Relaxed structures from a DFT study of the reaction O-H* + Hf(NMe2)4 → O-Hf(NMe2)3* + HNMe2 (first ligand exchange) on amorphous InGaZnO4 with 6.9 OH per nm²

They can include metastable forms and reference structures, such as a clean host or a free molecule. Learned potentials proposed many of the starting structures, and made any amorphous part.

A slab (C6Ga12H31HfIn12N3O55Zn12), relaxed in r2SCAN+rVV10 with the first 49 atoms held:
132
Lattice="10.829 0 0 0.3179 10.7511 0 0 0 32.5" pbc="T T F"
H 6.159 1.301 6.038
H 9.985 6.903 6
O 6.706 1.677 6.732
H 1.832 8.44 6.737
O 10.09 6.826 6.95
O 8.868 9.608 7.05
H 6.772 5.285 7.134
O 2.513 8.651 7.381
H 3.297 10.146 7.561
Zn 3.717 7.121 7.902
Zn 6.086 3.032 8.03
O 6.423 4.947 7.963
O 2.601 5.678 8.016
In 7.698 0.346 8.124
Zn 0.766 6.134 8.088
Ga 9.493 8.29 8.071
O 3.888 10.652 8.162
O 5.386 7.717 8.442
O 4.489 2.702 9.114
O 0.259 7.92 9.051
O 1.716 3.176 9.243
Zn 1.709 9.127 9.236
Ga 4.83 9.322 9.173
O 7.258 2.042 9.269
In 2.622 1.39 9.402
H 9.552 5.044 9.396
O 10.501 5.272 9.447
O 6.345 10.305 9.376
O 8.415 7.617 9.45
In 3.377 4.463 9.578
In 6.727 6.307 9.645
O 9.246 10.39 9.787
O 0.994 0.127 9.881
O 3.435 8.628 10.243
In 5.629 1.426 10.6
O 8.09 4.944 10.619
O 4.987 5.459 10.582
Ga 10.218 0.599 10.681
O 9.913 2.411 10.734
Zn 8.079 2.971 10.749
In 10.23 7.105 10.838
In 7.68 9.351 10.783
In 0.573 3.853 10.89
O 3.678 0.929 11.12
O 2.184 5.177 11.183
Zn 4.381 7.154 11.381
O 6.286 7.765 11.385
O 6.467 2.804 11.964
Zn 2.419 8.978 11.968
O 0.567 8.554 11.766
O 6.586 0.081 11.994
O 1.51 2.348 12.246
O 10.427 5.558 12.216
Zn 5.702 4.588 12.274
Ga 8.704 4.999 12.427
O 8.768 8.303 12.427
O 9.973 0.33 12.541
Ga 2.915 1.231 12.848
O 3.266 7.339 12.891
Ga 7.119 7.552 13.073
Ga 10.293 9.302 13.053
O 8.914 3.324 13.175
O 7.199 5.728 13.207
In 2.294 5.425 13.296
O 3.073 10.155 13.274
In 6.525 1.298 13.609
In 10.71 2.123 13.575
O 4.271 4.658 13.617
O 4.414 1.715 13.901
Zn 4.103 8.576 14.144
O 6.004 8.485 14.171
O 0.933 4.09 14.535
O 1.552 1.265 14.703
Ga 4.753 3.325 14.744
O 11.054 9.177 14.668
Zn 1.861 10.124 14.891
O 6.598 3.031 14.966
Ga 8.391 3.505 14.969
O 1.672 6.403 15.106
O 7.22 0.146 15.216
H 1.951 7.284 15.409
O 9.609 2.189 15.468
O 9.126 5.093 15.471
O 8.34 8.122 15.611
Ga 6.893 9.231 15.611
Ga 0.213 5.44 15.823
O 3.057 8.836 15.784
In 1.597 2.726 16.111
Zn 8.638 0.763 16.349
O 3.692 3.323 16.295
Zn 10.231 8.678 16.326
Ga 8.505 6.514 16.51
H 3.717 9.017 16.473
H 3.764 4.13 16.819
O 10.308 6.831 16.916
O 5.702 9.098 16.994
O 0.845 4.303 17.239
H 1.611 0.422 17.315
O 10.212 10.311 17.301
H 7.018 3.206 17.456
O 7.09 6.073 17.519
H 6.526 6.848 17.637
O 1.328 1.266 17.69
H 5.842 9.775 17.662
H 8.711 3.65 17.772
H 0.326 4.023 18.021
C 7.868 3.055 18.133
N 8.242 1.642 18.219
H 6.214 1.017 18.269
Hf 10.275 0.977 18.699
C 7.15 0.887 18.837
H 7.714 10.572 18.877
H 7.576 3.467 19.105
H 2.181 2.838 19.316
H 9.656 8.881 19.267
N 0.111 2.748 19.667
H 6.954 1.224 19.864
C 1.436 3.246 19.998
H 1.495 4.343 19.959
C 10.04 9.126 20.257
N 10.566 10.483 20.292
H 9.014 2.763 20.548
H 9.772 4.358 20.454
H 10.818 8.391 20.505
C 9.973 3.288 20.616
H 1.721 2.952 21.021
H 9.228 9 20.987
C 10.796 0.028 21.603
H 0.407 1.024 21.626
H 10.326 3.176 21.652
H 1.066 10.055 21.876
H 10.339 10.727 22.382

A slab (C6Ga12H31HfIn12N3O55Zn12), relaxed in r2SCAN+rVV10 with the first 49 atoms held:
132
Lattice="10.829 0 0 0.3179 10.7511 0 0 0 32.5" pbc="T T F"
H 6.159 1.301 6.038
H 9.985 6.903 6
O 6.706 1.677 6.732
H 1.832 8.44 6.737
O 10.09 6.826 6.95
O 8.868 9.608 7.05
H 6.772 5.285 7.134
O 2.513 8.651 7.381
H 3.297 10.146 7.561
Zn 3.717 7.121 7.902
Zn 6.086 3.032 8.03
O 6.423 4.947 7.963
O 2.601 5.678 8.016
In 7.698 0.346 8.124
Zn 0.766 6.134 8.088
Ga 9.493 8.29 8.071
O 3.888 10.652 8.162
O 5.386 7.717 8.442
O 4.489 2.702 9.114
O 0.259 7.92 9.051
O 1.716 3.176 9.243
Zn 1.709 9.127 9.236
Ga 4.83 9.322 9.173
O 7.258 2.042 9.269
In 2.622 1.39 9.402
H 9.552 5.044 9.396
O 10.501 5.272 9.447
O 6.345 10.305 9.376
O 8.415 7.617 9.45
In 3.377 4.463 9.578
In 6.727 6.307 9.645
O 9.246 10.39 9.787
O 0.994 0.127 9.881
O 3.435 8.628 10.243
In 5.629 1.426 10.6
O 8.09 4.944 10.619
O 4.987 5.459 10.582
Ga 10.218 0.599 10.681
O 9.913 2.411 10.734
Zn 8.079 2.971 10.749
In 10.23 7.105 10.838
In 7.68 9.351 10.783
In 0.573 3.853 10.89
O 3.678 0.929 11.12
O 2.184 5.177 11.183
Zn 4.381 7.154 11.381
O 6.286 7.765 11.385
O 6.467 2.804 11.964
Zn 2.419 8.978 11.968
O 0.559 8.504 11.89
O 6.584 0.078 11.964
O 1.542 2.363 12.121
O 10.4 5.535 12.209
Zn 5.676 4.574 12.292
Ga 8.682 4.972 12.439
O 9.973 0.341 12.525
O 8.762 8.314 12.468
Ga 2.899 1.195 12.867
O 3.308 7.323 12.907
Ga 7.104 7.531 13.065
Ga 10.276 9.338 13.101
O 8.906 3.293 13.202
O 7.185 5.709 13.214
In 2.322 5.426 13.279
O 3.047 10.112 13.318
In 10.755 2.177 13.445
In 6.557 1.271 13.589
O 4.275 4.609 13.669
O 4.459 1.652 13.878
Zn 4.106 8.631 14.148
O 6.013 8.463 14.183
O 1.633 1.333 14.459
O 0.975 4.072 14.522
Ga 4.741 3.236 14.771
O 1.377 6.586 14.846
O 10.798 9.596 14.851
O 7.493 0.005 14.971
O 6.613 2.939 15.023
Ga 8.414 3.375 15.015
Zn 1.871 10.288 15.179
H 1.885 7.285 15.306
O 9.753 2.126 15.454
O 9.143 4.967 15.516
Ga 6.993 9.222 15.555
Ga 0.231 5.372 15.743
O 8.297 7.939 15.733
Zn 9.232 0.325 15.76
O 2.951 8.734 15.753
In 1.483 2.562 16.092
O 3.612 3.187 16.271
Zn 10.229 8.456 16.329
H 3.476 8.941 16.536
Ga 8.518 6.334 16.616
H 3.662 3.971 16.83
O 5.849 9.434 16.932
O 1.367 0.68 17.025
O 10.351 6.678 16.968
O 0.987 4.29 17.188
H 4.248 6.845 17.407
O 9.888 10.083 17.399
H 0.582 0.448 17.542
O 7.332 5.684 17.777
H 0.491 4.338 18.01
H 9.127 9.95 17.998
H 5.113 1.234 18.219
H 6.739 6.346 18.174
H 4.636 5.443 18.423
C 4.313 6.496 18.441
H 3.391 1.357 18.573
Hf 5.947 9.199 18.828
H 3.305 6.529 18.877
C 4.373 1.156 19.023
N 5.253 7.31 19.193
H 8.409 7.411 19.446
N 7.886 9.46 19.541
H 9.786 8.505 19.607
N 4.725 10.592 19.639
H 4.591 1.95 19.753
H 7.34 0.767 19.939
C 8.743 8.341 19.915
H 9.016 0.198 19.981
H 2.695 10.592 20.224
C 8.296 10.679 20.226
H 5.922 5.821 20.548
C 5.447 6.812 20.546
C 3.699 10.435 20.646
H 8.747 8.182 21.005
H 4.497 6.734 21.093
H 6.103 7.483 21.116
H 3.728 9.431 21.076
H 8.236 10.571 21.319
H 3.509 0.404 21.467
